Relaxed crystal structures

Y2ZnS (Cmcm), relaxed in r2SCAN:
{"group": "Cmcm", "cell": {"a": 3.943, "b": 22.412, "c": 4.048}, "sites": [["Y", "4c", 0, 0.0723, 0.25], ["Y", "4c", 0, 0.3155, 0.25], ["Zn", "4c", 0, 0.4623, 0.25], ["S", "4c", 0, 0.1937, 0.25]]}

Ba2YGa (Cmcm), relaxed in r2SCAN:
{"group": "Cmcm", "cell": {"a": 4.3, "b": 40.134, "c": 4.131}, "sites": [["Y", "4c", 0, 0.036, 0.25], ["Ba", "4c", 0, 0.3883, 0.25], ["Ba", "4c", 0, 0.2042, 0.25], ["Ga", "4c", 0, 0.4792, 0.25]]}

Ca2YCu (Cmcm), relaxed in r2SCAN:
{"group": "Cmcm", "cell": {"a": 3.894, "b": 31.964, "c": 4.165}, "sites": [["Y", "4c", 0, 0.0453, 0.25], ["Ca", "4c", 0, 0.3761, 0.25], ["Ca", "4c", 0, 0.2082, 0.25], ["Cu", "4c", 0, 0.4765, 0.25]]}

Ba2YCu (Cmcm), relaxed in r2SCAN:
{"group": "Cmcm", "cell": {"a": 4.013, "b": 39.728, "c": 4.278}, "sites": [["Y", "4c", 0, 0.0346, 0.25], ["Ba", "4c", 0, 0.3904, 0.25], ["Ba", "4c", 0, 0.2041, 0.25], ["Cu", "4c", 0, 0.4823, 0.25]]}

YMgSeS (Cmcm), relaxed in r2SCAN:
{"group": "Cmcm", "cell": {"a": 3.944, "b": 16.666, "c": 5.452}, "sites": [["Y", "4c", 0, 0.3028, 0.25], ["Mg", "4c", 0, 0.0835, 0.25], ["S", "4c", 0, 0.6816, 0.25], ["Se", "4c", 0, 0.9275, 0.25]]}

YMgSeS (Pmmn), no spin, relaxed in r2SCAN:
{"group": "Pmmn", "origin": 2, "cell": {"a": 3.832, "b": 5.454, "c": 7.951}, "sites": [["Mg", "2a", 0.25, 0.25, 0.1279], ["Se", "2b", 0.25, 0.75, 0.1157], ["Y", "2a", 0.25, 0.25, 0.608], ["S", "2b", 0.25, 0.75, 0.6455]]}

YSc3 (Cmcm), relaxed in r2SCAN:
{"group": "Cmcm", "cell": {"a": 3.353, "b": 24.228, "c": 5.352}, "sites": [["Sc", "4c", 0, 0.0389, 0.25], ["Sc", "4c", 0, 0.4205, 0.25], ["Sc", "4c", 0, 0.6524, 0.25], ["Y", "4c", 0, 0.7947, 0.25]]}

YSc3 (Cmcm), relaxed in PBEsol:
{"group": "Cmcm", "cell": {"a": 3.307, "b": 24.025, "c": 5.118}, "sites": [["Sc", "4c", 0, 0.0389, 0.25], ["Sc", "4c", 0, 0.4196, 0.25], ["Sc", "4c", 0, 0.6523, 0.25], ["Y", "4c", 0, 0.7925, 0.25]]}

Cs2YBi (Cmcm), relaxed in r2SCAN:
{"group": "Cmcm", "cell": {"a": 4.445, "b": 50.579, "c": 4.461}, "sites": [["Cs", "4c", 0, 0.139, 0.25], ["Cs", "4c", 0, 0.4554, 0.25], ["Y", "4c", 0, 0.2759, 0.25], ["Bi", "4c", 0, 0.2137, 0.25]]}
